Relaxed structures from a DFT study of interstitial H in amorphous In-Ga-Zn oxide (In:Ga:Zn = 5:1:3)

They can include metastable forms and reference structures, such as a clean host or a free molecule. Learned potentials proposed many of the starting structures, and made any amorphous part.

A periodic cell (Ga8HIn40O96Zn24, charge -1), relaxed in r2SCAN:
169
Lattice="13.0195 0 0 0 13.0195 0 0 0 13.0195" pbc="T T T"
In 12.84 6.227 0.125
O 0.619 8.257 0.107
O 9.158 12.194 0.17
O 5.508 0.52 0.26
In 1.317 1.077 0.336
In 2.69 8.876 0.298
O 9.407 2.193 0.466
In 11.554 2.63 0.522
O 11.097 7.176 0.539
In 8.982 7.346 0.506
O 6.973 7.982 0.571
O 12.264 0.447 0.669
In 7.914 3.71 0.704
O 3.966 5.148 0.727
In 3.922 12.249 0.652
O 2.471 10.848 0.858
In 2.063 4.176 0.99
In 5.17 6.904 1.015
Ga 6.229 9.622 0.95
O 5.923 3.156 1.17
In 11.913 9.053 1.332
O 0.526 2.748 1.44
Zn 9.15 0.596 1.588
O 4.699 8.924 1.715
Zn 9.276 10.89 1.676
O 7.277 10.894 1.79
O 9.758 9.067 1.862
O 0.667 5.712 1.987
O 2.345 0.605 2.127
Zn 5.721 1.194 2.084
O 10.968 3.818 2.272
Zn 12.108 12.657 2.431
O 2.155 8.572 2.499
O 12.755 10.796 2.52
Zn 1.657 10.629 2.579
O 7.574 0.714 2.706
In 4.731 4.132 2.671
O 8.861 6.429 2.659
O 4.819 12.488 2.723
O 7.927 4.009 2.76
O 5.594 6.009 2.808
O 10.17 12.359 2.769
O 2.713 3.567 2.901
Zn 0.93 7.339 3.246
Ga 1.539 1.974 3.31
Ga 9.639 4.615 3.301
O 12.136 8.253 3.315
In 12.54 4.671 3.396
O 0.025 0.799 3.647
O 5.464 2.354 3.623
In 6.503 11.64 3.605
Zn 7.257 5.925 3.672
In 10.084 7.846 3.651
In 3.867 9.032 3.656
Zn 3.239 12.762 3.874
In 7.596 2.282 4.051
O 10.896 5.715 4.243
O 2.741 10.894 4.177
O 0.584 3.26 4.432
O 5.637 9.935 4.406
In 12.442 10.143 4.525
Zn 9.691 12.029 4.622
O 9.228 3.428 4.822
O 0.899 6.154 4.791
O 2.793 1.391 4.873
O 10.402 10.168 4.908
O 4.191 4.431 5.004
In 2.149 4.502 5.032
O 7.773 12.25 5.122
O 4.196 7.614 5.184
Ga 12.663 0.443 5.371
In 4.676 2.411 5.537
O 9.232 7.707 5.531
O 0.928 9.134 5.478
O 6.935 5.633 5.57
O 10.791 0.534 5.687
O 0.198 11.766 5.724
Zn 4.974 5.976 5.941
O 6.774 2.357 5.986
Zn 10.425 2.454 5.966
Zn 10.736 5.885 6.169
Zn 0.626 7.44 6.262
In 5.279 9.046 6.27
In 2.001 10.715 6.357
In 7.831 4.036 6.673
O 11.521 4.013 6.673
O 3.336 12.319 6.748
O 0.36 1.506 6.767
Zn 7.974 6.963 6.842
In 10.244 9.024 6.799
O 11.703 7.408 7.041
Ga 7.437 12.08 6.981
O 1.58 4.226 7.078
In 2.391 1.03 7.213
O 6.314 10.638 7.269
Ga 0.042 3.291 7.363
O 9.215 5.459 7.384
O 3.598 9.676 7.372
O 3.966 2.334 7.457
O 9.259 2.593 7.547
O 6.353 7.759 7.503
In 9.978 12.612 7.595
H 12.497 0.512 7.745
O 10.957 10.7 7.689
O 4.419 5.497 7.826
Zn 4.581 11.453 7.957
O 6.423 0.216 8.08
O 1.333 7.549 8.079
Zn 7.65 1.693 8.247
O 11.907 0.075 8.413
O 8.915 8.46 8.374
In 10.406 4.088 8.638
In 2.202 5.592 8.574
O 1.414 10.724 8.588
O 6.852 3.531 8.651
Zn 7.071 9.331 8.654
In 4.734 3.627 8.928
O 12.291 3.012 9.062
In 12.369 7.192 9.066
In 12.401 10.942 9.089
In 2.778 8.878 9.193
O 1.774 0.791 9.28
In 5.363 6.854 9.28
O 9.024 0.536 9.362
O 0.318 5.485 9.584
O 5.053 8.903 9.65
O 10.541 6.151 9.836
O 7.446 6.457 9.763
Ga 9.052 7.331 9.839
O 3.227 6.894 9.883
O 4.341 11.802 9.877
Zn 5.71 0.236 9.951
O 2.839 4.011 9.96
In 12.6 1.165 10.103
O 12.137 9.012 10.098
O 7.301 10.601 10.068
Ga 8.473 11.953 10.247
O 4.771 1.915 10.379
O 9.38 3.678 10.414
In 2.192 11.855 10.353
In 7.388 4.558 10.533
O 10.192 11.318 10.548
O 5.297 5.039 10.677
In 2.652 2.041 10.758
Zn 5.455 10.353 10.818
O 12.997 12.096 10.805
Zn 0.261 4.131 10.924
O 2.17 9.779 11.103
O 7.343 0.107 11.226
Zn 10.451 9.513 11.229
In 8.948 1.712 11.25
O 10.985 1.27 11.483
O 0.658 2.254 11.541
O 9.224 8.14 11.489
Zn 10.225 5.114 11.578
In 3.432 5.638 11.598
Zn 0.297 9.531 11.635
O 7.215 2.909 11.822
O 2.648 0.056 12.047
In 11.193 12.281 12.23
O 11.825 4.415 12.349
O 1.451 5.234 12.26
In 5.194 2.435 12.395
O 3.959 7.53 12.462
O 8.564 5.391 12.626
O 11.696 10.255 12.649
O 5.551 10.823 12.703
O 3.113 2.665 12.774
Zn 7.055 12.25 12.958

A periodic cell (Ga8HIn40O96Zn24, charge -1), relaxed in HSE06:
169
Lattice="13.0195 0 0 0 13.0195 0 0 0 13.0195" pbc="T T T"
In 12.848 6.237 0.132
O 0.631 8.271 0.131
O 9.122 12.176 0.19
In 1.197 1.161 0.28
O 5.435 0.46 0.351
O 9.347 2.18 0.411
In 11.469 2.645 0.413
In 2.705 8.879 0.355
O 11.113 7.193 0.542
In 9 7.336 0.49
O 6.997 7.932 0.61
O 12.207 0.461 0.657
In 7.889 3.705 0.686
O 3.966 5.153 0.709
In 2.067 4.16 0.947
O 2.543 10.832 0.943
In 3.715 12.462 0.881
In 5.175 6.897 1.01
Ga 6.263 9.588 0.96
O 5.917 3.121 1.152
O 0.404 2.869 1.297
In 11.917 9.077 1.332
Zn 9.136 0.588 1.583
O 4.73 8.891 1.737
Zn 9.258 10.885 1.712
O 9.776 9.058 1.869
O 7.272 10.835 1.883
O 2.307 0.67 1.98
O 0.657 5.693 1.985
Zn 5.74 1.178 2.158
O 10.884 3.73 2.213
Zn 12.132 12.684 2.433
O 2.164 8.536 2.522
O 12.779 10.813 2.536
In 4.715 4.122 2.621
Zn 1.678 10.597 2.643
O 7.597 0.753 2.733
O 7.924 4.018 2.735
O 8.885 6.401 2.669
O 2.731 3.49 2.816
O 5.574 5.985 2.795
O 10.189 12.368 2.771
O 4.791 12.552 2.953
In 12.545 4.455 3.211
Zn 0.895 7.299 3.245
Ga 9.646 4.608 3.283
O 12.145 8.286 3.305
Ga 1.714 1.886 3.378
O 0.118 0.797 3.644
O 5.478 2.424 3.635
Zn 7.246 5.898 3.64
In 10.14 7.779 3.608
In 6.494 11.585 3.65
In 3.881 8.964 3.663
In 7.594 2.328 4.045
O 10.997 5.632 4.167
O 2.74 10.776 4.262
O 0.655 3.241 4.383
O 5.605 9.907 4.441
Zn 3.452 12.57 4.418
In 12.419 10.185 4.525
Zn 9.692 12.062 4.624
O 9.223 3.445 4.807
O 0.976 6.22 4.839
O 2.859 1.377 4.889
O 4.126 4.446 4.99
O 10.413 10.222 4.969
In 2.102 4.545 5.067
O 7.769 12.234 5.125
O 4.183 7.608 5.219
Ga 12.693 0.472 5.363
In 4.691 2.485 5.54
O 9.337 7.677 5.5
O 6.934 5.638 5.556
O 0.8 9.171 5.58
O 10.826 0.557 5.681
O 0.221 11.799 5.715
Zn 4.969 5.963 5.929
O 6.773 2.398 5.975
Zn 10.409 2.463 5.963
Zn 10.783 5.864 6.107
Zn 0.643 7.443 6.301
In 5.243 9.038 6.299
In 1.938 10.675 6.423
O 3.349 12.325 6.615
O 11.528 3.998 6.672
In 7.829 4.059 6.673
O 0.404 1.52 6.768
Zn 8.006 6.981 6.785
In 10.301 9.011 6.792
Ga 7.436 12.084 6.977
O 1.564 4.245 7.099
O 11.715 7.381 7.062
In 2.415 1.028 7.243
O 6.297 10.65 7.237
O 9.232 5.46 7.34
O 3.973 2.34 7.448
Ga 0.04 3.293 7.384
O 3.574 9.695 7.396
O 9.241 2.618 7.535
O 6.377 7.769 7.48
In 9.987 12.585 7.593
H 12.493 0.51 7.731
O 10.96 10.681 7.743
O 4.42 5.501 7.825
Zn 4.569 11.45 7.931
O 6.418 0.226 8.054
O 1.348 7.575 8.126
Zn 7.644 1.704 8.223
O 8.936 8.447 8.334
O 11.905 0.086 8.396
O 6.83 3.542 8.637
In 10.39 4.1 8.614
In 2.203 5.604 8.589
Zn 7.11 9.342 8.595
O 1.417 10.776 8.599
In 4.724 3.637 8.932
O 12.256 3.008 9.055
In 12.374 7.197 9.07
In 12.419 10.947 9.103
In 2.801 8.877 9.233
O 1.808 0.78 9.273
In 5.375 6.852 9.257
O 9.014 0.551 9.364
O 0.316 5.49 9.563
O 5.04 8.885 9.629
O 10.537 6.153 9.802
O 7.452 6.455 9.753
Ga 9.054 7.329 9.809
O 4.325 11.796 9.845
Zn 5.692 0.227 9.921
O 2.844 4.011 9.943
O 3.239 6.89 9.889
O 7.299 10.64 9.976
In 12.563 1.17 10.088
O 12.151 9.013 10.103
Ga 8.455 11.979 10.243
O 4.764 1.907 10.381
O 9.351 3.689 10.385
In 2.195 11.871 10.391
In 7.363 4.558 10.509
O 5.293 5.071 10.648
O 10.155 11.333 10.585
In 2.65 2.049 10.744
Zn 5.487 10.331 10.792
O 12.966 12.129 10.792
Zn 0.252 4.163 10.923
O 2.163 9.804 11.099
O 7.318 0.125 11.225
In 8.915 1.731 11.227
Zn 10.458 9.52 11.229
O 10.962 1.293 11.48
O 0.647 2.273 11.472
Zn 10.196 5.134 11.539
O 9.243 8.126 11.466
In 3.443 5.653 11.598
Zn 0.303 9.516 11.648
O 7.182 2.925 11.8
O 2.57 0.083 12.073
In 11.152 12.286 12.235
O 11.8 4.463 12.312
O 1.454 5.265 12.252
In 5.193 2.358 12.405
O 3.939 7.537 12.489
O 8.566 5.383 12.638
O 3.124 2.694 12.72
O 11.701 10.27 12.653
O 5.715 10.727 12.653
Zn 7.005 12.212 12.927

A periodic cell (Ga8In40O96Zn24), relaxed in r2SCAN:
168
Lattice="13.0195 0 0 0 13.0195 0 0 0 13.0195" pbc="T T T"
O 5.687 0.498 0.078
In 12.845 6.272 0.118
O 9.042 12.186 0.097
O 0.595 8.313 0.207
In 1.295 1.056 0.288
In 2.699 8.913 0.33
O 9.436 2.199 0.435
In 8.966 7.322 0.522
O 12.176 0.527 0.624
In 11.58 2.687 0.636
O 11.09 7.151 0.649
O 6.974 7.979 0.603
In 4.043 12.253 0.59
In 7.893 3.708 0.712
O 3.987 5.136 0.713
O 2.545 10.9 0.893
In 2.066 4.205 0.985
In 5.157 6.926 1.031
Ga 6.287 9.639 1.031
O 5.912 3.084 1.168
O 0.562 2.755 1.428
In 11.892 9.064 1.412
Zn 9.09 0.581 1.516
Zn 9.232 10.864 1.627
O 4.713 8.958 1.74
O 9.749 9.045 1.91
Zn 5.817 1.181 1.995
O 0.655 5.76 1.997
O 7.337 10.733 2.039
O 2.357 0.647 2.072
O 10.977 3.771 2.367
Zn 12.104 12.696 2.391
O 2.136 8.634 2.526
O 8.839 6.325 2.635
Zn 1.635 10.695 2.57
O 12.727 10.831 2.566
O 4.863 12.537 2.64
In 4.733 4.098 2.659
O 10.162 12.369 2.653
O 7.608 0.665 2.772
O 7.934 3.909 2.771
O 5.601 5.964 2.779
O 2.719 3.591 2.886
Ga 1.561 2.01 3.252
Zn 0.93 7.399 3.277
Ga 9.614 4.531 3.356
In 12.549 4.724 3.413
O 12.073 8.32 3.443
O 0.067 0.816 3.59
O 5.469 2.312 3.622
In 10.07 7.701 3.603
Zn 7.237 5.919 3.657
In 3.842 9.134 3.669
In 6.5 11.697 3.659
Zn 3.235 12.79 3.77
In 7.559 2.251 4.107
O 2.682 10.969 4.19
O 10.847 5.69 4.271
O 0.594 3.286 4.402
O 5.541 10.086 4.507
Zn 9.571 12.269 4.457
In 12.381 10.223 4.578
O 2.786 1.376 4.829
O 0.862 6.192 4.794
O 9.175 3.408 4.912
O 4.17 4.441 4.996
In 2.127 4.54 5.047
O 4.215 7.642 5.125
O 7.761 12.376 5.235
Ga 12.763 0.62 5.343
O 10.422 10.659 5.282
O 9.142 7.912 5.439
In 4.6 2.41 5.504
O 6.917 5.697 5.545
O 0.885 9.19 5.487
O 10.836 0.602 5.571
O 0.083 11.88 5.803
Zn 4.934 6.001 5.923
O 6.714 2.432 6.032
Zn 10.324 2.379 6.115
Zn 10.815 5.751 6.198
Zn 0.585 7.491 6.287
In 5.239 9.044 6.293
In 1.926 10.735 6.431
O 0.437 1.624 6.73
O 11.46 3.933 6.714
In 7.816 4.137 6.66
Zn 7.969 7.022 6.773
O 3.292 12.291 6.814
In 10.266 8.879 6.852
Ga 7.348 12.045 7.013
In 10.89 12.009 7.012
O 1.512 4.332 7.073
O 11.702 7.251 7.056
In 2.365 1.007 7.255
O 3.927 2.343 7.439
Ga 0.035 3.315 7.396
O 9.213 5.511 7.36
O 3.543 9.629 7.376
O 6.257 10.617 7.351
O 6.344 7.755 7.502
O 11.603 10.128 7.636
O 9.159 2.578 7.678
O 4.364 5.538 7.807
O 6.413 0.263 8.018
Zn 7.39 1.838 7.966
Zn 4.48 11.351 8.02
O 8.945 11.897 7.951
O 1.289 7.576 8.11
O 8.909 8.452 8.401
O 11.971 12.772 8.536
O 6.776 3.646 8.605
In 2.147 5.624 8.601
In 10.385 4.101 8.678
Zn 7.02 9.282 8.697
O 1.494 10.687 8.726
In 4.665 3.664 8.899
O 12.276 3.019 9.085
In 12.359 7.207 9.11
In 2.732 8.878 9.248
O 1.8 0.748 9.313
In 5.329 6.843 9.272
In 12.453 10.869 9.336
O 0.28 5.483 9.633
O 5.019 8.891 9.654
Zn 5.713 0.272 9.849
O 10.508 6.122 9.845
O 7.407 6.466 9.791
Ga 8.662 11.677 9.814
In 12.616 1.077 9.934
O 2.796 4.012 9.94
O 3.201 6.895 9.909
Ga 9.024 7.31 9.857
O 4.421 11.793 9.93
O 7.357 10.47 10.173
O 4.773 1.922 10.332
O 12.204 8.915 10.311
O 9.344 3.686 10.437
In 2.253 11.843 10.436
In 7.343 4.555 10.528
O 10.301 11.178 10.479
O 7.733 0.134 10.667
In 2.626 2.055 10.742
O 5.259 5.024 10.68
Zn 0.209 4.078 10.929
Zn 5.479 10.286 10.853
O 0.092 12.011 11.041
O 10.858 1.067 11.165
O 2.226 9.775 11.221
In 8.96 1.772 11.309
Zn 10.494 9.419 11.333
O 0.596 2.176 11.493
O 9.235 8.072 11.524
Zn 10.209 5.116 11.604
In 3.415 5.648 11.617
O 7.194 2.892 11.824
Zn 0.33 9.659 11.788
O 2.742 0.091 12.068
In 11.157 12.276 12.184
O 1.424 5.239 12.263
In 5.162 2.447 12.357
O 11.8 4.407 12.388
O 3.937 7.536 12.495
Zn 7.157 12.262 12.488
O 8.537 5.371 12.639
O 3.1 2.705 12.729
O 5.704 10.837 12.714
O 11.609 10.286 12.76
